Relaxed structures from a DFT study of NH3 adsorbed on bare Si(111), with adatoms and rest atoms (2×2)

They can include metastable forms and reference structures, such as a clean host or a free molecule. Learned potentials proposed many of the starting structures, and made any amorphous part.

A slab (H15NSi75), relaxed in r2SCAN+rVV10 with the first 36 atoms held:
91
Lattice="13.3149 0 0 -6.6574 11.531 0 0 0 27" pbc="T T F"
H 2.221 0.004 5
H 8.894 0.004 5.002
H 5.543 1.939 5.002
H 12.199 1.91 5.002
H 2.236 3.848 5.002
H 8.879 3.847 5
H -1.115 5.782 5.002
H 5.541 5.754 5.002
H -4.421 7.691 5.002
H 2.221 7.691 5
H -1.116 9.598 5.002
H 5.543 9.626 5.002
Si 2.219 0 6.497
Si 8.877 0 6.497
Si -1.11 1.922 6.497
Si 5.548 1.922 6.497
Si 2.219 3.844 6.497
Si 8.877 3.844 6.497
Si -1.11 5.766 6.497
Si 5.548 5.766 6.497
Si -4.438 7.687 6.497
Si 2.219 7.687 6.497
Si -1.11 9.609 6.497
Si 5.548 9.609 6.497
Si 0 0 7.282
Si 6.657 0 7.282
Si 3.329 1.922 7.282
Si 9.986 1.922 7.282
Si 0 3.844 7.282
Si 6.657 3.844 7.282
Si -3.329 5.766 7.282
Si 3.329 5.766 7.282
Si 0 7.687 7.282
Si 6.657 7.687 7.282
Si -3.329 9.609 7.282
Si 3.329 9.609 7.282
Si 0.067 0.002 9.614
Si 3.29 1.863 9.63
Si 9.954 1.981 9.614
Si 6.73 3.841 9.63
Si 9.954 5.702 9.63
Si 3.297 5.832 9.63
Si 0.073 7.693 9.63
Si 3.296 9.553 9.614
Si -3.367 9.671 9.63
Si 6.658 0.002 9.671
Si 0.001 3.846 9.671
Si 6.659 7.689 9.671
Si 11.096 0.001 10.041
Si 4.439 3.845 10.068
Si -2.219 7.688 10.068
Si 4.452 0.001 10.52
Si 1.097 1.933 10.52
Si 7.766 1.907 10.521
Si -2.203 3.839 10.52
Si 1.104 5.756 10.52
Si 7.761 5.778 10.52
Si 4.454 7.695 10.521
Si 1.108 9.627 10.521
Si 7.755 9.601 10.521
Si 11.098 0.005 12.269
Si 4.442 3.85 12.34
Si -2.216 7.693 12.34
Si 4.297 0.004 12.928
Si 1.168 1.799 12.926
Si 7.85 2.035 12.926
Si 10.96 3.832 12.926
Si 7.841 5.646 12.928
Si 1.182 5.891 12.929
Si 4.303 7.707 12.927
Si 1.194 9.501 12.927
Si -5.491 9.738 12.926
Si 9.036 0.003 13.471
Si 12.129 1.79 13.47
Si 5.502 2.018 13.451
Si 2.325 3.84 13.451
Si 5.494 5.683 13.451
Si -1.165 5.855 13.451
Si -4.333 7.696 13.451
Si -1.154 9.521 13.452
Si 5.47 9.749 13.471
Si 2.214 0.002 14.032
Si 8.881 3.84 14.032
Si 2.223 7.695 14.032
Si 11.098 0.004 14.745
Si 4.44 3.846 14.734
Si -2.218 7.69 14.734
N 11.102 0.012 16.769
H 12.057 0.012 17.119
H 10.627 0.842 17.118
H 3.966 10.719 17.126

A slab (H15NSi75), relaxed in r2SCAN+rVV10 with the first 36 atoms held:
91
Lattice="13.3149 0 0 -6.6574 11.531 0 0 0 27" pbc="T T F"
H 2.221 0.004 5
H 8.894 0.004 5.002
H 5.543 1.939 5.002
H 12.199 1.91 5.002
H 2.236 3.848 5.002
H 8.879 3.847 5
H -1.115 5.782 5.002
H 5.541 5.754 5.002
H -4.421 7.691 5.002
H 2.221 7.691 5
H -1.116 9.598 5.002
H 5.543 9.626 5.002
Si 2.219 0 6.497
Si 8.877 0 6.497
Si -1.11 1.922 6.497
Si 5.548 1.922 6.497
Si 2.219 3.844 6.497
Si 8.877 3.844 6.497
Si -1.11 5.766 6.497
Si 5.548 5.766 6.497
Si -4.438 7.687 6.497
Si 2.219 7.687 6.497
Si -1.11 9.609 6.497
Si 5.548 9.609 6.497
Si 0 0 7.282
Si 6.657 0 7.282
Si 3.329 1.922 7.282
Si 9.986 1.922 7.282
Si 0 3.844 7.282
Si 6.657 3.844 7.282
Si -3.329 5.766 7.282
Si 3.329 5.766 7.282
Si 0 7.687 7.282
Si 6.657 7.687 7.282
Si -3.329 9.609 7.282
Si 3.329 9.609 7.282
Si 0.066 0.023 9.608
Si 3.301 1.844 9.635
Si 9.959 2.002 9.635
Si 6.723 3.823 9.608
Si 3.311 5.827 9.604
Si 0.033 7.689 9.648
Si 6.654 7.689 9.643
Si 3.311 9.55 9.603
Si 6.659 0.006 9.667
Si 0.002 3.84 9.667
Si 9.987 5.74 9.652
Si -3.328 9.637 9.652
Si 11.097 0.007 10.053
Si 4.439 3.839 10.052
Si 1.127 5.755 10.449
Si 7.752 5.761 10.432
Si -2.217 7.689 10.359
Si 1.127 9.623 10.449
Si 7.753 9.616 10.435
Si 1.108 1.935 10.528
Si 7.766 1.911 10.527
Si 4.458 7.689 10.493
Si -2.195 3.863 10.553
Si -2.195 11.515 10.553
Si 11.016 0.075 12.32
Si 4.357 3.78 12.319
Si -2.436 7.691 12.696
Si 7.684 5.583 12.791
Si 1.213 5.867 12.805
Si 1.214 9.514 12.805
Si -5.631 9.794 12.796
Si 1.149 1.764 12.941
Si 7.807 2.084 12.941
Si 4.247 7.691 12.886
Si 10.98 3.893 12.979
Si -2.336 11.489 12.979
Si 8.576 7.687 13.322
Si 8.936 0.033 13.428
Si 2.277 3.817 13.428
Si 5.393 5.644 13.4
Si 5.392 9.736 13.4
Si 12.119 1.833 13.463
Si 5.461 2.017 13.46
Si -1.038 5.864 13.524
Si -1.037 9.517 13.522
Si 8.844 3.919 14.015
Si 2.168 7.69 13.959
Si -4.472 11.46 14.016
Si 4.39 3.851 14.713
Si 4.389 11.527 14.714
Si -1.531 7.692 14.962
N 8.573 7.679 15.231
H -3.719 7.695 15.522
H 8.147 6.833 15.61
H 8.113 8.502 15.621
